Relaxed structures: R-3m RbLuO2(0001) on Pnna BiNbO4(010)

6 cells of RbLuO2(0001) on 2 of BiNbO4(010), with [1-100] along [100]; the film is strained by −1.4% and −2.6% in the plane and +0.9% along its normal. The learned potential PET-MAD placed the film on the substrate, for up to three pairs of terminations. DFT then relaxed up to 6 Å on each side of the interface, with the rest of the substrate held and the rest of the film rigid, and the same atoms of each slab alone.

The strained slab of R-3m RbLuO2(0001) alone (18 Lu, 36 O and 18 Rb atoms), relaxed in r2SCAN+rVV10:
72
Lattice="0 5.6805 0 -9.9596 0 0 0 0 33.6" pbc="T T F"
Rb -8.639 4.163 7.339
Rb -5.319 4.163 7.339
Rb -2 4.163 7.339
O -6.979 5.157 9.14
O -3.659 5.157 9.14
O -0.34 5.157 9.14
O -8.639 2.421 9.229
O -5.319 2.421 9.229
O -2 2.421 9.229
Lu -8.639 0.491 10.243
Lu -5.319 0.491 10.243
Lu -2 0.491 10.243
Lu -6.979 3.306 10.362
Lu -3.659 3.306 10.362
Lu -0.34 3.306 10.362
O -6.979 1.387 11.414
O -3.659 1.387 11.414
O -0.34 1.387 11.414
O -8.639 4.288 11.456
O -5.319 4.288 11.456
O -2 4.288 11.456
Rb -8.639 2.358 13.55
Rb -5.319 2.358 13.55
Rb -1.999 2.358 13.55
Rb -6.979 5.199 13.55
Rb -3.659 5.199 13.55
Rb -0.339 5.199 13.55
O -8.639 0.469 15.666
O -5.319 0.469 15.666
O -1.999 0.469 15.666
O -6.979 3.309 15.666
O -3.659 3.309 15.666
O -0.339 3.309 15.666
Lu -6.979 1.412 16.801
Lu -3.659 1.412 16.801
Lu -0.339 1.412 16.801
Lu -8.639 4.252 16.801
Lu -5.319 4.252 16.801
Lu -1.999 4.252 16.801
O -8.639 2.355 17.936
O -5.319 2.355 17.936
O -1.999 2.355 17.936
O -6.979 5.195 17.936
O -3.659 5.195 17.936
O -0.339 5.195 17.936
Rb -8.639 0.465 20.052
Rb -5.319 0.465 20.052
Rb -1.999 0.465 20.052
Rb -6.979 3.305 20.052
Rb -3.659 3.305 20.052
Rb -0.339 3.305 20.052
O -6.982 1.427 22.14
O -3.662 1.427 22.14
O -0.342 1.427 22.14
O -8.642 4.222 22.107
O -5.322 4.222 22.107
O -2.003 4.222 22.107
Lu -6.983 5.198 23.256
Lu -3.663 5.198 23.256
Lu -0.343 5.198 23.256
Lu -8.643 2.335 23.353
Lu -5.323 2.335 23.353
Lu -2.003 2.335 23.353
O -8.643 0.407 24.384
O -5.323 0.407 24.384
O -2.003 0.407 24.384
O -6.982 3.339 24.456
O -3.662 3.339 24.456
O -0.342 3.339 24.456
Rb -8.641 4.319 26.352
Rb -5.322 4.319 26.352
Rb -2.002 4.319 26.352
